Relaxed structures: P63/mmc Zr(10-10) on Pmmn Cu3Al(100)

4 cells of Zr(10-10) on 3 of Cu3Al(100), with [0001] along [010]; the film is strained by +4.2% and −0.9% in the plane and −1.6% along its normal. The learned potential PET-MAD placed the film on the substrate, for up to three pairs of terminations. DFT then relaxed up to 6 Å on each side of the interface, with the rest of the substrate held and the rest of the film rigid, and the same atoms of each slab alone.

The interface (Al18Cu54Zr40), relaxed in r2SCAN+rVV10:
112
Lattice="0 5.0961 0 -13.4946 0 0 0 0 38.4" pbc="T T F"
Al -9.737 2.546 7.174
Al -5.239 2.546 7.174
Al -0.74 2.546 7.174
Cu -11.986 1.272 7.266
Cu -7.488 1.272 7.266
Cu -2.99 1.272 7.266
Cu -11.99 3.82 7.267
Cu -7.492 3.82 7.267
Cu -2.993 3.82 7.267
Cu -9.742 5.094 7.266
Cu -5.243 5.094 7.266
Cu -0.745 5.094 7.266
Al -12.76 0 9.33
Al -8.262 0 9.33
Al -3.764 0 9.33
Cu -10.516 1.283 9.34
Cu -6.018 1.283 9.34
Cu -1.52 1.283 9.34
Cu -12.774 2.546 9.344
Cu -8.276 2.546 9.344
Cu -3.778 2.546 9.344
Cu -10.518 3.812 9.338
Cu -6.02 3.812 9.338
Cu -1.522 3.812 9.338
Cu -11.991 1.27 11.41
Cu -7.493 1.27 11.41
Cu -2.995 1.27 11.41
Al -9.751 2.549 11.412
Al -5.253 2.549 11.412
Al -0.755 2.549 11.412
Cu -11.991 3.824 11.41
Cu -7.492 3.824 11.41
Cu -2.994 3.824 11.41
Cu -9.747 5.095 11.407
Cu -5.249 5.095 11.407
Cu -0.75 5.095 11.407
Cu -10.519 1.269 13.495
Cu -6.037 1.256 13.483
Cu -1.542 1.25 13.516
Cu -3.758 2.54 13.484
Cu -12.768 2.552 13.478
Cu -8.267 2.553 13.523
Cu -10.525 3.812 13.504
Cu -6.049 3.815 13.488
Cu -1.537 3.801 13.483
Al -12.795 5.081 13.488
Al -8.277 5.095 13.499
Al -3.779 5.092 13.502
Cu -12.022 1.258 15.494
Al -0.746 2.516 15.546
Al -5.274 2.557 15.488
Cu -7.488 1.295 15.588
Cu -2.997 1.265 15.636
Al -9.744 2.567 15.627
Cu -2.968 3.839 15.583
Cu -11.938 3.876 15.601
Cu -7.473 3.861 15.649
Cu -5.209 5.039 15.585
Cu -0.745 5.046 15.634
Cu -9.723 5.085 15.589
Cu -10.671 1.217 17.516
Cu -5.915 1.226 17.491
Cu -12.691 2.574 17.513
Cu -3.9 2.606 17.536
Al -8.291 0.093 17.708
Cu -1.527 1.181 17.728
Cu -8.282 2.611 17.745
Cu -1.551 3.627 17.706
Al -3.711 5.054 17.841
Al -12.853 5.034 17.853
Cu -10.481 3.824 17.971
Cu -6.093 3.83 17.971
Zr -9.838 1.611 19.919
Zr -6.696 1.617 19.903
Zr -13.416 2.064 19.947
Zr -3.107 2.066 19.947
Zr -1.507 4.634 20.293
Zr -8.276 4.139 20.443
Zr -11.635 4.374 20.507
Zr -4.901 4.372 20.496
Zr -8.261 1.741 22.526
Zr -11.626 1.83 22.518
Zr -4.9 1.832 22.508
Zr -1.515 1.845 22.514
Zr -13.324 4.358 23.214
Zr -9.951 4.354 23.243
Zr -6.577 4.356 23.24
Zr -3.208 4.358 23.204
Zr -13.322 1.806 25.207
Zr -9.948 1.806 25.207
Zr -6.575 1.806 25.207
Zr -3.201 1.806 25.207
Zr -11.634 4.354 26.052
Zr -8.26 4.354 26.052
Zr -4.887 4.354 26.052
Zr -1.513 4.354 26.052
Zr -11.648 1.812 27.994
Zr -8.274 1.812 27.994
Zr -4.901 1.812 27.994
Zr -1.527 1.812 27.994
Zr -13.33 4.357 28.737
Zr -9.956 4.357 28.737
Zr -6.583 4.357 28.737
Zr -3.209 4.357 28.737
Zr -13.341 1.808 30.625
Zr -9.968 1.808 30.625
Zr -6.594 1.808 30.625
Zr -3.22 1.808 30.625
Zr -11.656 4.354 31.298
Zr -8.282 4.354 31.298
Zr -4.909 4.354 31.298
Zr -1.535 4.354 31.298

The strained slab of P63/mmc Zr(10-10) alone (Zr40), relaxed in r2SCAN+rVV10:
40
Lattice="0 5.0961 0 -13.4946 0 0 0 0 25.6" pbc="T T F"
Zr -13.308 1.729 6.985
Zr -9.935 1.729 6.985
Zr -6.561 1.729 6.985
Zr -3.187 1.729 6.985
Zr -11.621 4.278 7.782
Zr -8.248 4.278 7.782
Zr -4.874 4.278 7.782
Zr -1.5 4.278 7.782
Zr -11.62 1.732 9.654
Zr -8.246 1.732 9.654
Zr -4.872 1.732 9.654
Zr -1.499 1.732 9.654
Zr -13.307 4.281 10.451
Zr -9.933 4.281 10.451
Zr -6.56 4.281 10.451
Zr -3.186 4.281 10.451
Zr -13.301 1.73 12.377
Zr -9.928 1.73 12.377
Zr -6.554 1.73 12.377
Zr -3.181 1.73 12.377
Zr -11.613 4.277 13.221
Zr -8.24 4.277 13.221
Zr -4.866 4.277 13.221
Zr -1.492 4.277 13.221
Zr -11.627 1.736 15.163
Zr -8.254 1.736 15.163
Zr -4.88 1.736 15.163
Zr -1.506 1.736 15.163
Zr -13.309 4.281 15.906
Zr -9.936 4.281 15.906
Zr -6.562 4.281 15.906
Zr -3.188 4.281 15.906
Zr -13.321 1.731 17.794
Zr -9.947 1.731 17.794
Zr -6.574 1.731 17.794
Zr -3.2 1.731 17.794
Zr -11.636 4.277 18.467
Zr -8.262 4.277 18.467
Zr -4.888 4.277 18.467
Zr -1.514 4.277 18.467
